Relaxed structures from a DFT study of interstitial Cr at the intrinsic stacking fault on (111) in Ge (Fd-3m)

They can include metastable forms, forms that only their symmetry keeps from distorting, and reference structures, such as a clean host or a free molecule. Many lattices were held, and may come from another functional. Learned potentials proposed many of the starting structures, and made any amorphous part.

A periodic cell with the fault and a point defect at one site (1 Cr and 192 Ge atoms, charge +1, net moment 5 μB), relaxed in r2SCAN:
193
Lattice="12.0491 -6.9566 0 0 13.9131 0 0 0 26.2725" pbc="T T T"
Cr 2.005 1.16 1.627
Ge 10.027 -3.473 2.431
Ge 8.052 0.006 2.432
Ge 12.031 0.014 2.431
Ge 6.032 3.484 2.431
Ge 10.033 3.456 2.432
Ge 4.03 6.971 2.432
Ge 8.009 6.962 2.432
Ge 2.006 10.42 2.431
Ge 6.027 10.414 2.432
Ge 4.11 -0.057 2.479
Ge 2.005 3.59 2.48
Ge 11.95 6.899 2.48
Ge 12.024 -4.624 3.284
Ge 6.102 -1.205 3.299
Ge 10.045 -1.161 3.269
Ge 4.037 2.332 3.284
Ge 8.027 2.314 3.27
Ge 12.045 2.324 3.27
Ge 6.017 5.795 3.27
Ge 9.96 5.751 3.299
Ge 2.007 5.889 3.299
Ge 4.017 9.281 3.269
Ge 8.034 9.271 3.27
Ge 2.007 12.725 3.284
Ge 12.048 -4.639 5.742
Ge 2.006 -1.159 5.742
Ge 10.039 -1.158 5.728
Ge 4.012 2.317 5.742
Ge 8.032 2.318 5.728
Ge 12.046 2.317 5.728
Ge 6.022 5.798 5.728
Ge 4.015 9.274 5.728
Ge 8.029 9.275 5.728
Ge 6.027 -1.163 5.753
Ge 2.006 5.802 5.753
Ge 10.033 5.794 5.753
Ge 10.039 1.159 6.547
Ge 6.023 8.116 6.547
Ge 10.035 -5.795 6.551
Ge 8.039 -2.323 6.555
Ge 12.043 -2.317 6.551
Ge 2.006 1.159 6.554
Ge 6.026 1.162 6.551
Ge 4.019 4.639 6.551
Ge 8.023 4.633 6.555
Ge 12.047 4.633 6.551
Ge 2.007 8.125 6.555
Ge 4.014 11.589 6.551
Ge 8.033 -2.321 9.009
Ge 12.047 -2.319 9.007
Ge 2.006 1.158 9.009
Ge 6.023 1.158 9.007
Ge 10.039 1.159 9.003
Ge 4.014 4.638 9.007
Ge 8.028 4.635 9.009
Ge 12.046 4.636 9.007
Ge 2.006 8.119 9.009
Ge 6.022 8.115 9.003
Ge 10.038 8.115 9.007
Ge 4.015 11.593 9.007
Ge 10.041 -3.479 9.828
Ge 4.016 -0.001 9.825
Ge 8.033 0 9.824
Ge 12.047 0.001 9.825
Ge 2.007 3.479 9.824
Ge 6.022 3.477 9.828
Ge 10.039 3.477 9.824
Ge 4.015 6.957 9.824
Ge 8.03 6.956 9.824
Ge 12.046 6.956 9.825
Ge 2.007 10.436 9.828
Ge 6.024 10.434 9.825
Ge 6.025 -3.478 12.299
Ge 10.042 -3.478 12.301
Ge 0 0.001 12.299
Ge 4.017 0 12.299
Ge 8.034 0.001 12.299
Ge 2.009 3.479 12.299
Ge 6.025 3.479 12.302
Ge 10.042 3.478 12.299
Ge 0 6.958 12.299
Ge 4.018 6.957 12.299
Ge 8.033 6.958 12.299
Ge 2.009 10.436 12.301
Ge 10.04 -5.797 13.122
Ge 4.016 -2.319 13.122
Ge 8.032 -2.318 13.121
Ge 2.008 1.16 13.121
Ge 6.024 1.159 13.122
Ge 10.04 1.16 13.123
Ge 0 4.638 13.122
Ge 4.015 4.638 13.122
Ge 8.033 4.638 13.121
Ge 2.008 8.115 13.121
Ge 6.024 8.116 13.123
Ge -0.001 11.594 13.122
Ge 10.042 -5.796 15.596
Ge 4.018 -2.318 15.596
Ge 8.033 -2.317 15.595
Ge 2.01 1.161 15.596
Ge 6.026 1.16 15.596
Ge 10.042 1.161 15.597
Ge 0.001 4.639 15.596
Ge 4.018 4.64 15.596
Ge 8.036 4.64 15.595
Ge 2.01 8.116 15.595
Ge 6.026 8.117 15.597
Ge 0.001 11.595 15.596
Ge 6.027 -3.477 16.415
Ge 10.042 -3.476 16.412
Ge 0.002 0.002 16.414
Ge 4.019 0.001 16.414
Ge 8.035 0.002 16.416
Ge 2.01 3.48 16.414
Ge 6.028 3.481 16.412
Ge 10.043 3.48 16.416
Ge 0.002 6.958 16.415
Ge 4.019 6.958 16.416
Ge 8.035 6.958 16.416
Ge 2.01 10.435 16.412
Ge 12.048 -6.957 18.87
Ge 6.025 -3.478 18.871
Ge 10.037 -3.475 18.867
Ge 4.019 0 18.87
Ge 8.033 0.001 18.872
Ge 2.009 3.481 18.87
Ge 6.029 3.481 18.867
Ge 10.042 3.479 18.872
Ge 0 6.957 18.871
Ge 4.017 6.957 18.872
Ge 8.033 6.958 18.871
Ge 2.009 10.431 18.867
Ge 8.033 -4.637 19.687
Ge 12.046 -4.634 19.676
Ge 6.026 -1.159 19.687
Ge 10.042 -1.158 19.687
Ge 4.021 2.322 19.676
Ge 8.034 2.32 19.687
Ge 2.009 5.799 19.687
Ge 6.026 5.799 19.687
Ge 10.041 5.798 19.687
Ge 0.001 9.276 19.687
Ge 4.018 9.276 19.687
Ge 2.009 12.75 19.676
Ge 8.03 -4.636 22.146
Ge 12.028 -4.626 22.134
Ge 6.026 -1.16 22.146
Ge 10.038 -1.157 22.145
Ge 4.036 2.331 22.134
Ge 8.035 2.321 22.146
Ge 2.008 5.799 22.146
Ge 6.027 5.799 22.145
Ge 10.039 5.796 22.145
Ge -0.001 9.273 22.145
Ge 4.016 9.273 22.145
Ge 2.008 12.73 22.134
Ge 2.008 1.16 22.872
Ge 4.021 -2.322 22.964
Ge 8.033 -2.318 22.965
Ge 6.03 1.158 22.964
Ge 10.041 1.16 22.965
Ge -0.001 4.644 22.964
Ge 4.017 4.644 22.964
Ge 8.033 4.638 22.966
Ge 12.044 4.634 22.964
Ge 2.008 8.117 22.965
Ge 6.025 8.117 22.965
Ge 10.035 8.114 22.964
Ge 2.006 1.158 25.316
Ge 10.026 -5.788 25.423
Ge 8.028 -2.317 25.423
Ge 12.033 -2.313 25.423
Ge 6.036 1.169 25.423
Ge 10.04 1.159 25.424
Ge 4.029 4.644 25.423
Ge 8.034 4.639 25.424
Ge 2.007 8.112 25.423
Ge 6.023 8.116 25.424
Ge 0 11.577 25.423
Ge 4.013 11.578 25.423
Ge 6.027 -3.48 26.246
Ge 10.033 -3.475 26.248
Ge 4.04 -0.015 26.232
Ge 8.036 -0.001 26.247
Ge 2.007 3.507 26.233
Ge 6.029 3.482 26.248
Ge 10.036 3.476 26.246
Ge 12.022 6.941 26.232
Ge -0.001 6.96 26.246
Ge 4.016 6.961 26.246
Ge 8.028 6.955 26.246
Ge 2.007 10.427 26.247

A periodic cell with the fault and a point defect at one site (1 Cr and 192 Ge atoms, charge +1, net moment 5 μB), relaxed in r2SCAN:
193
Lattice="12.0491 -6.9566 0 0 13.9131 0 0 0 26.2725" pbc="T T T"
Cr 4.017 2.319 0.806
Ge 10.036 -3.477 2.439
Ge 8.039 -0.004 2.438
Ge 12.045 0.002 2.44
Ge 10.044 3.479 2.44
Ge 4.016 6.963 2.439
Ge 8.035 6.958 2.44
Ge 12.042 6.952 2.438
Ge 2.007 10.43 2.44
Ge 6.024 10.43 2.439
Ge 4.016 -0.029 2.456
Ge 1.983 3.492 2.457
Ge 6.049 3.492 2.456
Ge 8.033 -4.638 3.262
Ge 12.035 -4.648 3.263
Ge 6.04 -1.166 3.263
Ge 10.044 -1.162 3.263
Ge 8.046 2.308 3.264
Ge 2.01 5.813 3.264
Ge 6.022 5.813 3.264
Ge 10.038 5.795 3.262
Ge 0 9.275 3.263
Ge 4.017 9.279 3.263
Ge 1.993 12.747 3.264
Ge 4.016 2.319 3.381
Ge 8.032 -4.639 5.721
Ge 12.042 -4.636 5.723
Ge 6.025 -1.167 5.723
Ge 10.04 -1.16 5.721
Ge 8.038 2.321 5.723
Ge 2.002 5.801 5.724
Ge 6.029 5.8 5.724
Ge 10.041 5.797 5.721
Ge 0 9.275 5.721
Ge 4.016 9.274 5.722
Ge 2.007 12.747 5.723
Ge 4.016 2.318 5.822
Ge 8.035 -2.321 6.54
Ge 12.047 -2.318 6.541
Ge 10.044 1.158 6.541
Ge 8.035 4.638 6.541
Ge 12.047 4.636 6.54
Ge 2.008 8.119 6.541
Ge 6.025 8.119 6.541
Ge 10.038 8.114 6.54
Ge 4.017 11.592 6.54
Ge 1.986 1.147 6.553
Ge 6.046 1.146 6.553
Ge 4.016 4.663 6.554
Ge 8.032 -2.321 8.996
Ge 12.047 -2.319 8.997
Ge 2.003 1.156 9.008
Ge 6.028 1.156 9.008
Ge 10.04 1.158 8.997
Ge 4.015 4.642 9.009
Ge 8.032 4.637 8.997
Ge 12.047 4.636 8.996
Ge 2.006 8.116 8.997
Ge 6.023 8.116 8.997
Ge 10.039 8.115 8.996
Ge 4.015 11.592 8.996
Ge 6.024 -3.478 9.816
Ge 10.04 -3.48 9.816
Ge 4.016 -0.003 9.817
Ge 8.037 -0.004 9.821
Ge 2.006 3.479 9.818
Ge 6.026 3.479 9.818
Ge 10.041 3.477 9.816
Ge 0 6.956 9.817
Ge 4.016 6.962 9.821
Ge 8.032 6.956 9.816
Ge 12.044 6.953 9.82
Ge 2.007 10.435 9.816
Ge 6.025 -3.478 12.291
Ge 10.042 -3.479 12.29
Ge -0.001 -0.001 12.294
Ge 4.017 -0.001 12.291
Ge 8.035 -0.001 12.294
Ge 2.008 3.479 12.292
Ge 6.026 3.479 12.292
Ge 10.041 3.478 12.291
Ge 0.001 6.957 12.291
Ge 4.017 6.959 12.294
Ge 8.033 6.957 12.291
Ge 2.008 10.435 12.291
Ge 10.039 -5.798 13.114
Ge 8.033 -2.321 13.114
Ge 2.008 1.159 13.112
Ge 6.024 1.159 13.112
Ge 10.041 1.159 13.114
Ge -0.001 4.637 13.114
Ge 4.016 4.638 13.113
Ge 8.033 4.638 13.114
Ge 2.007 8.116 13.114
Ge 6.025 8.116 13.114
Ge -0.001 11.593 13.114
Ge 4.016 11.593 13.113
Ge 10.041 -5.797 15.588
Ge 4.017 -2.319 15.588
Ge 8.033 -2.319 15.588
Ge 2.009 1.16 15.587
Ge 6.025 1.16 15.587
Ge 10.042 1.16 15.588
Ge 0 4.638 15.589
Ge 4.017 4.637 15.587
Ge 8.034 4.638 15.588
Ge 2.008 8.116 15.589
Ge 6.026 8.116 15.588
Ge 0.001 11.594 15.588
Ge 6.026 -3.478 16.407
Ge 10.042 -3.478 16.407
Ge 0.002 0.001 16.404
Ge 4.018 0 16.406
Ge 8.033 0.001 16.404
Ge 2.009 3.479 16.406
Ge 6.026 3.479 16.406
Ge 10.043 3.479 16.407
Ge 0.001 6.957 16.407
Ge 4.018 6.956 16.405
Ge 8.034 6.957 16.407
Ge 2.009 10.435 16.407
Ge 6.025 -3.479 18.862
Ge 10.039 -3.478 18.863
Ge 0.001 0.001 18.859
Ge 4.016 -0.001 18.861
Ge 8.031 0.001 18.859
Ge 2.007 3.479 18.862
Ge 6.025 3.479 18.862
Ge 10.042 3.478 18.863
Ge -0.001 6.957 18.863
Ge 4.016 6.955 18.86
Ge 8.033 6.957 18.863
Ge 2.008 10.433 18.863
Ge 8.033 -4.637 19.679
Ge 2.008 -1.16 19.676
Ge 6.025 -1.159 19.676
Ge 10.039 -1.157 19.674
Ge -0.001 2.319 19.676
Ge 4.016 2.319 19.673
Ge 8.034 2.319 19.676
Ge 2.008 5.798 19.677
Ge 6.025 5.798 19.676
Ge 10.044 5.799 19.674
Ge 0.001 9.276 19.68
Ge 4.017 9.273 19.674
Ge 8.032 -4.638 22.138
Ge 12.045 -4.64 22.135
Ge 6.028 -1.162 22.135
Ge 10.033 -1.155 22.132
Ge 4.016 2.319 22.131
Ge 8.036 2.316 22.135
Ge 2.008 5.801 22.135
Ge 6.024 5.801 22.135
Ge 10.049 5.802 22.131
Ge 0 9.275 22.139
Ge 4.016 9.266 22.131
Ge 2.004 12.752 22.135
Ge 12.044 -2.316 22.934
Ge 2.01 1.161 22.945
Ge 6.023 1.16 22.944
Ge 4.016 4.636 22.945
Ge 8.038 4.641 22.934
Ge 4.016 11.589 22.934
Ge 10.039 -5.796 22.958
Ge 8.033 -2.32 22.958
Ge 10.043 1.161 22.959
Ge 2.007 8.117 22.959
Ge 6.026 8.117 22.958
Ge 0 11.593 22.958
Ge 10.044 -5.793 25.416
Ge 8.026 -2.317 25.416
Ge 11.97 -2.274 25.389
Ge 1.985 1.146 25.403
Ge 6.047 1.146 25.403
Ge 10.037 1.164 25.417
Ge 4.015 4.664 25.403
Ge 8.11 4.682 25.388
Ge 2.006 8.11 25.417
Ge 6.026 8.11 25.417
Ge 4.016 11.503 25.389
Ge 0.006 11.595 25.416
Ge 4.016 -0.11 26.208
Ge 1.914 3.533 26.209
Ge 6.119 3.533 26.207
Ge 10.02 -3.485 26.254
Ge 8.044 -0.006 26.255
Ge 12.044 0.021 26.255
Ge 10.062 3.472 26.254
Ge 4.017 6.969 26.256
Ge 8.038 6.977 26.254
Ge 12.038 6.951 26.255
Ge 1.992 10.42 26.255
Ge 6.04 10.42 26.254

A periodic cell with the fault and a point defect at one site (1 Cr and 192 Ge atoms, charge +1, net moment 5 μB), relaxed in r2SCAN:
193
Lattice="12.0491 -6.9566 0 0 13.9131 0 0 0 26.2725" pbc="T T T"
Ge 6.023 -3.478 2.435
Ge 10.041 -3.478 2.435
Ge 0.001 0.001 2.433
Ge 4.015 0.001 2.438
Ge 8.03 0.001 2.433
Ge 2.008 3.478 2.438
Ge 6.023 3.478 2.438
Ge 10.039 3.478 2.435
Ge -0.001 6.956 2.435
Ge 4.015 6.954 2.433
Ge 8.031 6.956 2.435
Ge 2.007 10.435 2.435
Ge 8.032 -4.638 3.247
Ge 10.038 -1.158 3.246
Ge 10.043 5.799 3.247
Ge -0.001 9.275 3.247
Ge 4.016 9.273 3.246
Ge 2.007 -1.158 3.252
Ge 6.024 -1.158 3.252
Ge 0 2.318 3.252
Ge 4.016 2.319 3.256
Ge 8.031 2.318 3.252
Ge 2.009 5.797 3.252
Ge 6.023 5.797 3.252
Ge 8.031 -4.638 5.704
Ge 12.048 -4.639 5.711
Ge 2.006 -1.159 5.711
Ge 6.023 -1.16 5.711
Ge 10.034 -1.157 5.703
Ge 4.015 2.318 5.716
Ge 8.031 2.318 5.711
Ge 12.048 2.318 5.704
Ge 2.007 5.796 5.711
Ge 6.022 5.797 5.711
Ge 10.044 5.8 5.703
Ge 4.015 9.269 5.703
Ge 10.038 -5.796 6.522
Ge 8.031 -2.321 6.522
Ge 12.042 -2.316 6.513
Ge 2.008 1.16 6.533
Ge 6.023 1.159 6.533
Ge 10.042 1.161 6.522
Ge 4.015 4.637 6.533
Ge 8.038 4.641 6.513
Ge 2.005 8.116 6.522
Ge 6.026 8.117 6.522
Ge -0.001 11.592 6.522
Ge 4.015 11.587 6.513
Ge 10.033 -5.794 8.978
Ge 8.03 -2.327 8.978
Ge 12.03 -2.31 8.965
Ge 2.007 1.159 8.994
Ge 6.022 1.158 8.994
Ge 10.044 1.163 8.978
Ge 4.014 4.636 8.994
Ge 8.048 4.647 8.966
Ge 2 8.117 8.978
Ge 6.029 8.117 8.978
Ge -0.001 11.586 8.978
Ge 4.014 11.573 8.965
Ge 10.038 -3.478 9.807
Ge 4.015 -0.027 9.79
Ge 8.039 -0.005 9.784
Ge 12.047 0 9.806
Ge 1.984 3.491 9.79
Ge 6.046 3.49 9.79
Ge 10.041 3.478 9.807
Ge 4.015 6.964 9.784
Ge 8.033 6.957 9.807
Ge 12.041 6.952 9.784
Ge 2.007 10.432 9.807
Ge 6.023 10.433 9.806
Ge 6.037 -3.485 12.282
Ge 10.026 -3.487 12.283
Ge 4.017 -0.152 12.26
Ge 8.109 -0.043 12.25
Ge 10.054 3.47 12.283
Ge 1.877 3.555 12.26
Ge 6.152 3.552 12.261
Ge 11.974 6.913 12.251
Ge 0 6.971 12.282
Ge 4.017 7.044 12.25
Ge 8.032 6.971 12.283
Ge 1.993 10.426 12.283
Cr 4.014 2.317 12.725
Ge 8.031 -2.335 13.131
Ge 10.055 1.167 13.131
Ge 12.047 4.621 13.132
Ge 1.994 8.123 13.131
Ge 6.038 8.124 13.131
Ge 10.026 8.123 13.132
Ge 11.974 -2.278 13.163
Ge 1.875 1.082 13.154
Ge 6.156 1.08 13.153
Ge 8.104 4.679 13.163
Ge 4.014 4.791 13.153
Ge 4.014 11.508 13.163
Ge 8.034 -2.32 15.607
Ge 12.043 -2.314 15.63
Ge 1.986 1.147 15.626
Ge 6.048 1.146 15.625
Ge 10.043 1.159 15.607
Ge 8.04 4.642 15.63
Ge 12.048 4.637 15.607
Ge 4.017 4.665 15.625
Ge 2.008 8.118 15.607
Ge 6.025 8.118 15.607
Ge 10.04 8.115 15.607
Ge 4.017 11.586 15.63
Ge 6.032 -3.48 16.436
Ge 10.037 -3.482 16.436
Ge 4.018 0.001 16.421
Ge 8.052 -0.01 16.449
Ge 2.01 3.479 16.421
Ge 6.025 3.479 16.42
Ge 10.047 3.475 16.436
Ge 12.033 6.947 16.449
Ge 0.002 6.964 16.436
Ge 4.018 6.978 16.449
Ge 8.032 6.964 16.436
Ge 2.003 10.433 16.436
Ge 6.026 -3.479 18.892
Ge 10.039 -3.48 18.891
Ge 4.016 0.001 18.881
Ge 8.039 -0.004 18.901
Ge 2.009 3.478 18.881
Ge 6.023 3.478 18.881
Ge 10.042 3.477 18.892
Ge 0 6.959 18.892
Ge 4.016 6.964 18.901
Ge 8.032 6.959 18.891
Ge 12.042 6.953 18.901
Ge 2.005 10.434 18.891
Ge 8.033 -4.637 19.71
Ge 2.009 -1.159 19.703
Ge 6.024 -1.159 19.702
Ge 10.046 -1.162 19.711
Ge 0 2.32 19.702
Ge 4.016 2.319 19.698
Ge 8.033 2.319 19.702
Ge 2.008 5.797 19.703
Ge 6.025 5.797 19.702
Ge 10.035 5.794 19.711
Ge 0 9.276 19.71
Ge 4.016 9.282 19.711
Ge 8.032 -4.638 22.166
Ge 2.009 -1.159 22.162
Ge 6.023 -1.159 22.161
Ge 10.043 -1.161 22.167
Ge 0 2.32 22.161
Ge 4.016 2.319 22.158
Ge 8.031 2.32 22.161
Ge 2.008 5.796 22.162
Ge 6.024 5.796 22.161
Ge 10.038 5.796 22.167
Ge 0 9.275 22.166
Ge 4.016 9.278 22.167
Ge 10.042 -5.797 22.978
Ge 4.016 -2.316 22.981
Ge 8.032 -2.318 22.978
Ge 2.009 1.16 22.976
Ge 6.024 1.16 22.976
Ge 10.04 1.16 22.978
Ge 0.002 4.637 22.981
Ge 4.016 4.637 22.976
Ge 8.031 4.637 22.981
Ge 2.009 8.116 22.978
Ge 6.024 8.116 22.978
Ge 0 11.595 22.978
Ge 10.041 -5.797 25.436
Ge 4.016 -2.317 25.437
Ge 8.032 -2.318 25.436
Ge 2.009 1.16 25.434
Ge 6.023 1.16 25.434
Ge 10.04 1.16 25.436
Ge 0.001 4.637 25.437
Ge 4.016 4.636 25.434
Ge 8.031 4.637 25.437
Ge 2.008 8.116 25.436
Ge 6.024 8.116 25.435
Ge -0.001 11.595 25.436
Ge 0.001 0.001 26.248
Ge 8.031 0.001 26.248
Ge 4.016 6.955 26.248
Ge 6.024 -3.478 26.25
Ge 10.041 -3.478 26.25
Ge 4.016 0.002 26.252
Ge 2.009 3.478 26.252
Ge 6.023 3.478 26.252
Ge 10.04 3.479 26.25
Ge 0 6.956 26.25
Ge 8.032 6.956 26.25
Ge 2.008 10.436 26.25

A periodic cell with the fault and a point defect at one site (1 Cr and 192 Ge atoms, charge +1, net moment 5 μB), relaxed in r2SCAN:
193
Lattice="12.0491 -6.9566 0 0 13.9131 0 0 0 26.2725" pbc="T T T"
Ge 10.036 -3.476 2.436
Ge 4.015 -0.023 2.426
Ge 8.033 0 2.437
Ge 12.045 0.002 2.436
Ge 1.987 3.49 2.426
Ge 6.043 3.49 2.426
Ge 10.042 3.48 2.436
Ge 4.015 6.959 2.437
Ge 8.034 6.959 2.436
Ge 12.046 6.956 2.436
Ge 2.006 10.432 2.436
Ge 6.023 10.432 2.436
Ge 4.016 2.32 3.167
Ge 8.032 -4.637 3.257
Ge 12.042 -4.639 3.255
Ge 6.028 -1.163 3.255
Ge 10.04 -1.159 3.256
Ge 8.038 2.318 3.255
Ge 2.006 5.804 3.254
Ge 6.025 5.804 3.255
Ge 10.039 5.798 3.256
Ge -0.001 9.276 3.256
Ge 4.015 9.277 3.256
Ge 2.002 12.751 3.254
Ge 4.015 2.32 5.613
Ge 8.031 -4.637 5.716
Ge 12.034 -4.627 5.714
Ge 6.021 -1.176 5.714
Ge 10.036 -1.157 5.714
Ge 8.045 2.33 5.714
Ge 12.047 2.32 5.715
Ge 1.99 5.805 5.714
Ge 6.039 5.805 5.714
Ge 10.042 5.8 5.715
Ge 4.015 9.272 5.714
Ge 2.009 12.738 5.714
Ge 8.035 -2.32 6.538
Ge 12.041 -2.314 6.538
Ge 1.981 1.145 6.523
Ge 6.051 1.145 6.523
Ge 10.044 1.159 6.537
Ge 8.038 4.643 6.538
Ge 12.045 4.636 6.537
Ge 4.015 4.67 6.522
Ge 2.007 8.121 6.537
Ge 6.024 8.121 6.538
Ge 10.036 8.115 6.537
Ge 4.015 11.587 6.539
Cr 4.016 2.317 8.203
Ge 8.035 -2.34 8.994
Ge 12.033 -2.311 8.992
Ge 1.907 1.103 9.038
Ge 6.123 1.101 9.038
Ge 10.06 1.166 8.993
Ge 8.043 4.645 8.992
Ge 12.042 4.616 8.993
Ge 4.013 4.752 9.037
Ge 1.99 8.13 8.993
Ge 6.039 8.131 8.994
Ge 10.018 8.123 8.993
Ge 4.014 11.579 8.992
Ge 6.025 -3.473 9.835
Ge 10.042 -3.483 9.835
Ge 4.015 -0.029 9.847
Ge 1.98 3.495 9.847
Ge 6.048 3.493 9.847
Ge 10.036 3.474 9.835
Ge 0.004 6.956 9.835
Ge 8.026 6.956 9.835
Ge 2.004 10.44 9.835
Ge 8.112 -0.046 9.865
Ge 11.969 6.911 9.864
Ge 4.016 7.048 9.864
Ge 6.025 -3.477 12.31
Ge 10.042 -3.48 12.31
Ge 4.016 -0.001 12.32
Ge 8.039 -0.004 12.334
Ge 2.007 3.478 12.32
Ge 6.025 3.479 12.32
Ge 10.04 3.476 12.309
Ge 0.002 6.956 12.309
Ge 4.016 6.964 12.334
Ge 8.031 6.956 12.309
Ge 12.042 6.952 12.333
Ge 2.007 10.436 12.309
Ge 8.033 -2.327 13.142
Ge 12.045 -2.318 13.137
Ge 2.006 1.158 13.138
Ge 6.024 1.159 13.138
Ge 10.047 1.16 13.142
Ge 4.015 4.637 13.138
Ge 8.035 4.638 13.137
Ge 12.046 4.629 13.142
Ge 2.002 8.12 13.142
Ge 6.029 8.12 13.142
Ge 10.033 8.117 13.142
Ge 4.015 11.59 13.137
Ge 10.039 -5.797 15.616
Ge 4.017 -2.32 15.613
Ge 8.034 -2.322 15.616
Ge 2.007 1.158 15.614
Ge 6.026 1.158 15.614
Ge 10.044 1.159 15.616
Ge 0 4.637 15.613
Ge 4.017 4.638 15.614
Ge 8.034 4.637 15.613
Ge 2.007 8.117 15.616
Ge 6.027 8.117 15.616
Ge 0 11.591 15.616
Ge 6.026 -3.478 16.435
Ge 10.043 -3.479 16.435
Ge 4.018 -0.001 16.431
Ge 8.036 -0.001 16.432
Ge 2.009 3.478 16.431
Ge 6.026 3.478 16.431
Ge 10.041 3.478 16.434
Ge 0.002 6.956 16.435
Ge 4.018 6.958 16.432
Ge 8.034 6.955 16.435
Ge 2.01 10.435 16.434
Ge 0 13.912 16.432
Ge 6.025 -3.479 18.89
Ge 10.041 -3.479 18.89
Ge 0 -0.001 18.887
Ge 4.017 -0.001 18.887
Ge 8.033 -0.001 18.887
Ge 2.008 3.477 18.887
Ge 6.025 3.477 18.888
Ge 10.041 3.477 18.89
Ge 0 6.955 18.89
Ge 4.017 6.955 18.887
Ge 8.033 6.955 18.89
Ge 2.009 10.434 18.89
Ge 8.034 -4.639 19.704
Ge 2.009 -1.16 19.702
Ge 6.025 -1.16 19.703
Ge 10.041 -1.16 19.703
Ge 0.001 2.318 19.703
Ge 4.017 2.318 19.702
Ge 8.033 2.318 19.703
Ge 2.009 5.796 19.703
Ge 6.025 5.796 19.703
Ge 10.042 5.797 19.703
Ge 0.001 9.275 19.703
Ge 4.017 9.274 19.703
Ge 8.033 -4.638 22.162
Ge 2.008 -1.16 22.16
Ge 6.025 -1.16 22.161
Ge 10.04 -1.159 22.16
Ge 0 2.318 22.161
Ge 4.016 2.318 22.161
Ge 8.033 2.318 22.161
Ge 2.008 5.796 22.161
Ge 6.025 5.797 22.161
Ge 10.042 5.797 22.16
Ge 0 9.275 22.162
Ge 4.016 9.273 22.16
Ge 10.042 -5.797 22.977
Ge 8.033 -2.319 22.977
Ge 2.009 1.159 22.976
Ge 6.025 1.159 22.976
Ge 10.041 1.159 22.977
Ge -0.001 4.638 22.973
Ge 4.017 4.637 22.976
Ge 8.035 4.638 22.974
Ge 2.009 8.115 22.976
Ge 6.025 8.115 22.977
Ge 0.001 11.594 22.976
Ge 4.017 11.592 22.974
Ge 10.04 -5.796 25.435
Ge 8.031 -2.319 25.435
Ge 12.044 -2.317 25.43
Ge 2.006 1.159 25.433
Ge 6.025 1.158 25.433
Ge 10.04 1.16 25.434
Ge 4.015 4.639 25.433
Ge 8.036 4.64 25.431
Ge 2.007 8.115 25.434
Ge 6.024 8.115 25.435
Ge 0 11.594 25.434
Ge 4.016 11.589 25.43
Ge 4.016 -0.004 26.241
Ge 2.004 3.481 26.241
Ge 6.028 3.481 26.241
Ge 6.024 -3.479 26.25
Ge 10.04 -3.478 26.251
Ge -0.001 0 26.251
Ge 8.033 0 26.251
Ge 10.042 3.479 26.25
Ge -0.001 6.958 26.25
Ge 4.016 6.958 26.251
Ge 8.033 6.958 26.251
Ge 2.008 10.434 26.25
